Relaxed surfaces of CdHg4Te5 (I-4)

Miller indices refer to the conventional cell with roughly a = 10.3 Å, c = 6.5 Å. A slab's termination, or an adsorbate's site, needn't be the most stable one. Unless it was free, the lattice is the bulk crystal's, which may come from another functional.

A (312) slab (5 Cd, 20 Hg and 25 Te atoms), relaxed in r2SCAN+rVV10 with the first 10 atoms held:
50
Lattice="7.9916 0 0 2.6671 18.8353 0 0 0 23.6135" pbc="T T F"
Hg 3.994 0 11.808
Te 3.99 2.827 11.808
Cd 1.331 3.769 11.808
Te 1.333 6.59 11.809
Hg 6.66 7.537 11.806
Te 6.66 10.363 11.803
Hg 3.994 11.304 11.808
Te 3.999 14.131 11.81
Hg 9.326 15.071 11.809
Te 9.325 17.896 11.808
Te 4.084 2.879 6.952
Te 1.4 6.651 6.961
Te 6.761 10.43 6.985
Te 4.073 14.185 6.963
Te 9.402 17.958 6.957
Cd 4.338 0.247 7.798
Hg 1.689 4.017 7.776
Hg 7.002 7.794 7.801
Hg 4.364 11.551 7.794
Hg 9.673 15.322 7.784
Hg 5.235 3.693 9.363
Hg 2.574 7.457 9.366
Cd 7.936 11.259 9.399
Hg 5.225 15.005 9.371
Hg 10.552 18.78 9.365
Te 7.938 2.792 9.545
Te 5.265 6.541 9.547
Te 2.612 10.31 9.539
Te 7.927 14.093 9.543
Te 5.257 17.853 9.545
Te 7.931 2.79 14.066
Te 5.258 6.554 14.071
Te 2.607 10.319 14.071
Te 7.937 14.07 14.072
Te 5.261 17.859 14.073
Hg 5.233 3.706 14.242
Cd 5.273 15.027 14.215
Hg 10.553 18.778 14.248
Hg 2.559 7.476 14.252
Hg 7.898 11.215 14.252
Hg 4.342 0.251 15.83
Hg 1.679 4.019 15.83
Cd 7.004 7.779 15.823
Hg 4.353 11.563 15.822
Hg 9.691 15.311 15.815
Te 4.098 14.198 16.629
Te 4.075 2.886 16.651
Te 1.409 6.655 16.663
Te 6.739 10.412 16.662
Te 9.399 17.945 16.65

A (100) slab (3 Cd, 12 Hg and 15 Te atoms), relaxed in r2SCAN+rVV10:
30
Lattice="6.5232 0 0 0 10.3177 0 0 0 30.89" pbc="T T F"
Te 1.855 6.352 8.197
Hg 6.515 4.533 8.618
Te 4.616 2.813 9.221
Hg 0.452 8.09 9.923
Te 1.779 0.181 10.049
Cd 3.3 5.065 10.35
Hg 6.436 1.873 11.263
Te 4.792 7.267 11.389
Te 1.507 4.098 12.323
Hg 3.062 9.496 12.302
Te 4.873 1.028 13.429
Hg 6.491 6.221 13.412
Hg 3.22 3.143 14.334
Te 1.649 8.253 14.413
Cd 0.033 0 15.445
Te 4.85 5.159 15.445
Te 1.649 2.065 16.477
Hg 3.22 7.174 16.556
Hg 6.491 4.097 17.478
Te 4.873 9.29 17.461
Hg 3.062 0.822 18.588
Te 1.507 6.22 18.567
Te 4.792 3.051 19.501
Hg 6.436 8.445 19.627
Cd 3.3 5.252 20.54
Te 1.779 10.137 20.841
Hg 0.452 2.228 20.967
Te 4.616 7.505 21.669
Hg 6.515 5.785 22.272
Te 1.855 3.966 22.693

A (120) slab (5 Cd, 20 Hg and 25 Te atoms), relaxed in r2SCAN+rVV10:
50
Lattice="6.5232 0 0 0 23.0712 0 0 0 23.6155" pbc="T T F"
Te 1.606 0.002 6.951
Te 1.61 4.624 6.961
Te 1.592 9.23 6.965
Te 1.597 13.83 6.951
Te 1.57 18.454 6.974
Hg 2.905 2.31 7.779
Hg 2.91 6.93 7.793
Cd 2.901 11.531 7.801
Hg 2.879 16.154 7.781
Hg 2.885 20.752 7.782
Hg 0.199 0.008 9.364
Hg 0.191 4.622 9.368
Hg 0.195 9.227 9.384
Hg 0.187 13.829 9.36
Cd 0.133 18.457 9.39
Te 5.04 2.311 9.535
Te 5.03 16.136 9.524
Te 5.034 20.779 9.525
Te 5.04 6.923 9.554
Te 5.033 11.527 9.556
Te 1.7 0.014 11.807
Cd 3.37 2.307 11.808
Te 1.7 4.6 11.809
Hg 3.34 6.911 11.817
Te 1.694 9.223 11.828
Hg 3.333 11.54 11.824
Te 1.681 13.843 11.808
Hg 3.333 16.145 11.791
Te 1.694 18.462 11.787
Hg 3.34 20.774 11.798
Te 5.04 2.303 14.081
Te 5.034 6.906 14.09
Te 5.03 11.55 14.092
Te 5.033 16.158 14.06
Te 5.04 20.762 14.062
Cd 0.133 9.229 14.226
Hg 0.195 18.459 14.232
Hg 0.191 23.064 14.248
Hg 0.199 4.606 14.252
Hg 0.187 13.856 14.256
Hg 2.905 2.305 15.837
Hg 2.885 6.933 15.833
Hg 2.879 11.532 15.834
Cd 2.901 16.154 15.815
Hg 2.91 20.756 15.823
Te 1.57 9.231 16.642
Te 1.606 4.612 16.664
Te 1.597 13.855 16.665
Te 1.592 18.455 16.651
Te 1.61 23.061 16.655

A (111) slab (5 Cd, 20 Hg and 25 Te atoms), relaxed in r2SCAN+rVV10 with the first 18 atoms held:
50
Lattice="12.2069 0 0 -3.4859 11.6985 0 0 0 26.2909" pbc="T T F"
Te 4.364 6.758 11.08
Cd 6.103 4.55 11.322
Te -0.001 8.19 11.561
Hg 1.744 5.98 11.807
Te 7.849 9.624 12.053
Hg 9.59 7.409 12.295
Te 3.489 11.049 12.538
Hg 5.233 8.841 12.782
Te 2.612 0.778 13.026
Hg 0.875 10.267 13.268
Te 10.467 2.208 13.511
Cd 0 0 13.754
Te 6.103 3.64 13.992
Hg 7.847 1.43 14.238
Te 1.746 5.074 14.484
Hg 3.487 2.859 14.727
Te 9.592 6.499 14.969
Hg -0.87 4.291 15.213
Te -0.975 7.148 7.051
Te 6.985 8.617 7.504
Te 2.546 10.033 7.998
Hg 8.816 6.896 8.513
Te -1.749 11.318 8.451
Hg 0.131 5.311 8.552
Hg 4.577 8.41 8.79
Te 9.577 1.074 8.866
Cd 0.018 9.18 8.868
Hg 7.879 10.673 9.322
Te 5.387 2.619 9.454
Hg 7.011 0.328 9.749
Hg 3.14 1.245 10.111
Te 1.042 3.636 10.375
Hg 10.507 2.832 10.708
Te 8.794 5.227 10.714
Te 5.188 7.791 15.492
Hg 7.009 5.59 15.798
Te 0.943 9.064 15.916
Hg -1.83 8.876 16.055
Cd 2.71 6.764 16.543
Hg 6.061 10.194 16.483
Te 8.738 11.008 16.586
Hg 1.063 11.546 16.879
Te 7.596 0.404 16.972
Hg 0.98 1.908 17.532
Te 3.689 2.257 17.597
Cd 8.703 2.743 17.793
Te -0.943 3.726 18.034
Te 7.541 5.18 18.563
Hg 4.91 5.285 18.891
Te 2.362 5.825 19.092

A (211) slab (3 Cd, 12 Hg and 15 Te atoms), relaxed in r2SCAN+rVV10 with the first 10 atoms held:
30
Lattice="7.9916 0 0 -3.9934 11.5335 0 0 0 25.1133" pbc="T T F"
Hg 3.998 10.613 10.957
Te -1.329 9.686 11.149
Cd -1.331 6.921 11.712
Te 1.328 5.998 11.901
Hg 1.332 3.228 12.466
Te 3.996 2.308 12.654
Hg 0.003 11.074 13.22
Te 2.668 10.153 13.409
Hg 2.663 7.382 13.972
Te 5.329 6.46 14.156
Te 1.57 5.173 7.166
Te 4.215 1.476 7.83
Hg -0.804 5.404 8.263
Cd 1.853 2.706 8.492
Te 2.845 9.447 8.612
Hg 0.403 10.611 9.215
Hg 2.28 6.909 9.43
Te 5.056 5.582 9.787
Hg 5.194 2.692 10.173
Te -0.022 1.891 10.338
Te -0.076 2.508 14.802
Hg 5.345 3.689 14.859
Hg -0.818 8.03 15.608
Te -1.224 10.749 15.733
Cd 4.008 11.219 15.716
Hg 1.534 4.271 16.144
Te 1.544 6.983 16.544
Te 4.025 3.494 17.297
Hg 4.927 0.96 17.409
Te 2.628 10.557 17.973

A (101) slab (3 Cd, 12 Hg and 15 Te atoms), relaxed in r2SCAN+rVV10 with the first 14 atoms held:
30
Lattice="7.9916 0 0 1.3311 7.88 0 0 0 30.0907" pbc="T T F"
Te 2.661 6.305 11.594
Hg 1.331 3.826 11.873
Te 6.659 4.281 12.704
Hg 5.328 1.803 12.978
Te 2.665 2.252 13.803
Hg 2.666 7.655 14.079
Te 6.661 0.222 14.907
Cd 6.66 5.63 15.182
Te 4.001 6.081 16.008
Hg 2.664 3.605 16.283
Te 7.99 4.055 17.108
Hg 6.661 1.576 17.387
Te 3.996 2.031 18.217
Hg 3.997 7.433 18.491
Te 1.806 6.45 7.114
Hg 7.913 4.793 7.998
Te 5.187 4.671 8.112
Hg 4.085 2.427 9.251
Te 1.296 2.506 9.401
Cd 1.464 7.807 9.447
Te 5.46 0.38 10.541
Hg 5.28 5.834 10.653
Te 9.306 7.835 19.369
Hg 8.261 5.145 19.635
Te 5.332 5.532 20.197
Cd 3.75 3.148 20.807
Hg 7.696 1.829 21.364
Hg 5.89 7.532 21.805
Te 1.322 3.98 21.925
Te 5.312 1.918 22.906

A (211) slab (3 Cd, 12 Hg and 15 Te atoms), relaxed in r2SCAN+rVV10 with the first 10 atoms held:
30
Lattice="7.9916 0 0 -3.9934 11.5335 0 0 0 25.1163" pbc="T T F"
Hg -1.33 7.841 10.957
Te 1.334 6.92 11.145
Hg 1.334 4.152 11.711
Te 3.999 3.232 11.9
Hg 3.994 0.461 12.463
Te 2.667 11.072 12.647
Hg 2.667 8.304 13.215
Te 5.331 7.377 13.407
Cd 5.329 4.612 13.97
Te -0.003 3.69 14.159
Te 4.225 2.423 7.17
Te 2.872 10.283 7.855
Hg 1.842 2.658 8.239
Hg 0.492 11.463 8.499
Te 5.493 6.696 8.615
Hg 3.059 7.883 9.222
Hg 4.904 4.16 9.424
Te -0.288 2.829 9.767
Cd 3.9 11.527 10.179
Te -1.369 10.657 10.351
Te -1.367 11.327 14.821
Hg 0.04 0.895 14.885
Hg 1.879 5.198 15.62
Te 1.236 7.905 15.618
Hg -1.592 8.479 15.854
Hg 4.304 1.505 16.18
Te 4.241 4.244 16.554
Cd 3.105 9.404 17.156
Te 6.699 0.609 17.299
Te -2.776 8.09 18.208
